Relaxed structures: Fm-3m K2O(111) on F-43m ZnSe(110)

5 cells of K2O(111) on 4 of ZnSe(110), with [1-21] along [1-10]; the film is strained by +2.9% and +0.9% in the plane and −1.8% along its normal. The learned potential PET-MAD placed the film on the substrate, for up to three pairs of terminations. DFT then relaxed up to 6 Å on each side of the interface, with the rest of the substrate held and the rest of the film rigid, and the same atoms of each slab alone.

The interface (50 K, 25 O, 40 Se and 40 Zn atoms), relaxed in r2SCAN+rVV10:
155
Lattice="-7.9828 0 0 -3.9914 -11.2894 0 0 0 51.2" pbc="T T F"
Se -7.986 -6.933 6.891
Se -3.995 -6.933 6.891
Se -7.986 -1.288 6.891
Se -3.995 -1.288 6.891
Zn -9.983 -8.054 7.524
Zn -5.992 -8.054 7.524
Zn -5.992 -2.409 7.524
Zn -2 -2.409 7.524
Zn -7.982 -5.657 8.96
Zn -3.991 -5.657 8.96
Zn -7.982 -0.012 8.96
Zn -3.991 -0.012 8.96
Se -9.979 -9.882 9.062
Se -5.988 -9.882 9.062
Se -5.988 -4.237 9.062
Se -1.996 -4.237 9.062
Se -7.982 -7.038 11.016
Se -3.991 -7.038 11.016
Se -7.982 -1.393 11.016
Se -3.991 -1.393 11.016
Zn -9.977 -8.457 11.06
Zn -5.986 -8.457 11.06
Zn -5.986 -2.812 11.06
Zn -1.994 -2.812 11.06
Se -9.979 -9.878 13.03
Se -5.987 -9.878 13.03
Zn -7.983 -5.645 13.03
Zn -3.991 -5.645 13.03
Se -5.987 -4.234 13.03
Se -1.996 -4.234 13.03
Zn -3.991 0 13.03
Zn 0 0 13.03
Zn -9.979 -8.467 15.025
Zn -5.987 -8.467 15.025
Se -7.983 -7.056 15.025
Se -3.991 -7.056 15.025
Zn -5.987 -2.822 15.025
Zn -1.996 -2.822 15.025
Se -7.983 -1.411 15.025
Se -3.991 -1.411 15.025
Se -9.979 -9.878 17.021
Se -5.987 -9.878 17.021
Zn -7.983 -5.645 17.021
Zn -3.991 -5.645 17.021
Se -5.987 -4.234 17.021
Se -1.996 -4.234 17.021
Zn -3.991 0 17.021
Zn 0 0 17.021
Zn -9.979 -8.467 19.017
Zn -5.987 -8.467 19.017
Se -7.983 -7.056 19.017
Se -3.991 -7.056 19.017
Zn -5.987 -2.822 19.017
Zn -1.996 -2.822 19.017
Se -7.983 -1.411 19.017
Se -3.991 -1.411 19.017
Zn -7.983 -11.282 20.994
Zn -3.992 -11.271 20.976
Se -9.977 -9.86 21.028
Se -5.989 -9.857 21.045
Zn -7.979 -5.627 20.98
Zn -3.997 -5.633 20.989
Se -5.986 -4.208 21.045
Se -1.998 -4.218 21.029
Se -7.98 -7.065 22.977
Se -3.987 -7.053 23.001
Se -7.977 -1.415 22.974
Se -3.991 -1.411 23.008
Zn -9.975 -8.483 23.076
Zn -5.981 -8.48 23.105
Zn -5.982 -2.843 23.116
Zn -1.992 -2.83 23.069
Zn -4.014 -10.876 24.492
Zn -8.004 -5.262 24.526
Zn -7.982 -10.919 24.607
Zn -3.99 -5.244 24.566
Se -10.003 -9.766 25.142
Se -5.989 -9.744 25.199
Se -6.007 -4.14 25.189
Se -2.001 -4.086 25.15
K -4.802 -7.119 27.934
K -4.708 -2.537 27.955
K -0.775 -0.261 28.032
K -8.643 -9.241 28.073
K -8.682 -4.731 28.126
O -7.398 -7.021 29.018
O -3.439 -4.78 29.023
O -3.424 -0.262 28.983
O -3.475 -9.289 29.072
O -7.434 -2.494 29.066
K -10.133 -7.032 29.826
K -6.042 -4.768 29.848
K -6.098 -0.253 29.818
K -6.062 -9.29 29.895
K -2.112 -2.511 29.864
K -3.435 -9.291 31.707
K -7.452 -7.016 31.672
K -3.446 -4.776 31.694
K -7.434 -2.507 31.695
K -3.466 -0.258 31.674
O -6.124 -9.293 32.581
O -10.104 -7.021 32.571
O -6.109 -4.775 32.578
O -2.133 -2.508 32.574
O -6.101 -0.252 32.575
K -8.781 -9.285 33.449
K -4.79 -7.027 33.449
K -8.781 -4.769 33.449
K -4.79 -2.512 33.449
K -0.799 -0.254 33.449
K -6.122 -9.285 35.257
K -10.114 -7.027 35.257
K -6.122 -4.769 35.257
K -2.131 -2.512 35.257
K -6.122 -0.254 35.257
O -8.783 -9.286 36.15
O -4.791 -7.028 36.15
O -8.783 -4.77 36.15
O -4.791 -2.512 36.15
O -0.8 -0.255 36.15
K -3.459 -9.285 37.04
K -7.451 -7.027 37.04
K -3.459 -4.769 37.04
K -7.451 -2.512 37.04
K -3.459 -0.254 37.04
K -8.783 -9.285 38.848
K -4.792 -7.027 38.848
K -8.783 -4.769 38.848
K -4.792 -2.512 38.848
K -0.8 -0.254 38.848
O -3.468 -9.288 39.723
O -7.459 -7.03 39.723
O -3.468 -4.772 39.723
O -7.459 -2.514 39.723
O -3.468 -0.256 39.723
K -6.14 -9.286 40.603
K -10.132 -7.028 40.603
K -6.14 -4.771 40.603
K -2.149 -2.513 40.603
K -6.14 -0.255 40.603
K -3.499 -9.284 42.416
K -7.49 -7.026 42.416
K -3.499 -4.768 42.416
K -7.49 -2.51 42.416
K -3.499 -0.252 42.416
O -6.157 -9.287 43.294
O -10.149 -7.029 43.294
O -6.157 -4.771 43.294
O -2.166 -2.513 43.294
O -6.157 -0.255 43.294
K -8.845 -9.286 44.312
K -4.853 -7.028 44.312
K -8.845 -4.77 44.312
K -4.853 -2.512 44.312
K -0.862 -0.254 44.312

The strained slab of Fm-3m K2O(111) alone (50 K and 25 O atoms), relaxed in r2SCAN+rVV10:
75
Lattice="-7.9828 0 0 -3.9914 -11.2894 0 0 0 30.24" pbc="T T F"
K -8.735 -9.281 7.003
K -4.744 -7.023 7.003
K -8.735 -4.765 7.003
K -4.744 -2.507 7.003
K -0.752 -0.249 7.003
O -3.44 -9.279 7.965
O -7.431 -7.021 7.965
O -3.44 -4.763 7.965
O -7.431 -2.506 7.965
O -3.44 -0.247 7.965
K -6.097 -9.28 8.837
K -10.089 -7.022 8.837
K -6.097 -4.764 8.837
K -2.106 -2.506 8.837
K -6.097 -0.248 8.837
K -3.458 -9.277 10.654
K -7.45 -7.02 10.654
K -3.458 -4.762 10.654
K -7.45 -2.504 10.654
K -3.458 -0.246 10.654
O -6.123 -9.276 11.535
O -10.115 -7.019 11.535
O -6.123 -4.761 11.535
O -2.132 -2.503 11.535
O -6.123 -0.245 11.535
K -8.79 -9.275 12.421
K -4.799 -7.017 12.421
K -8.79 -4.759 12.421
K -4.799 -2.502 12.421
K -0.807 -0.244 12.421
K -6.131 -9.275 14.228
K -10.123 -7.017 14.228
K -6.131 -4.759 14.228
K -2.14 -2.502 14.228
K -6.131 -0.244 14.228
O -8.792 -9.276 15.121
O -4.8 -7.018 15.121
O -8.792 -4.76 15.121
O -4.8 -2.502 15.121
O -0.809 -0.244 15.121
K -3.468 -9.275 16.012
K -7.46 -7.017 16.012
K -3.468 -4.759 16.012
K -7.46 -2.502 16.012
K -3.468 -0.244 16.012
K -8.792 -9.275 17.82
K -4.801 -7.017 17.82
K -8.792 -4.759 17.82
K -4.801 -2.502 17.82
K -0.809 -0.244 17.82
O -3.477 -9.278 18.694
O -7.468 -7.02 18.694
O -3.477 -4.762 18.694
O -7.468 -2.504 18.694
O -3.477 -0.246 18.694
K -6.149 -9.276 19.574
K -10.141 -7.018 19.574
K -6.149 -4.76 19.574
K -2.158 -2.503 19.574
K -6.149 -0.245 19.574
K -3.508 -9.274 21.388
K -7.499 -7.016 21.388
K -3.508 -4.758 21.388
K -7.499 -2.5 21.388
K -3.508 -0.242 21.388
O -6.166 -9.276 22.265
O -10.158 -7.019 22.265
O -6.166 -4.761 22.265
O -2.175 -2.503 22.265
O -6.166 -0.245 22.265
K -8.853 -9.275 23.283
K -4.862 -7.018 23.283
K -8.853 -4.76 23.283
K -4.862 -2.502 23.283
K -0.871 -0.244 23.283
